Relaxed crystal structures

Li3HoP2 (P-3m1), relaxed in r2SCAN:
{"group": "P-3m1", "cell": {"a": 4.089, "c": 6.581}, "sites": [["Li", "1a", 0, 0, 0], ["Li", "2d", "1/3", "2/3", 0.1467], ["Ho", "1b", 0, 0, 0.5], ["P", "2d", "1/3", "2/3", 0.751]]}
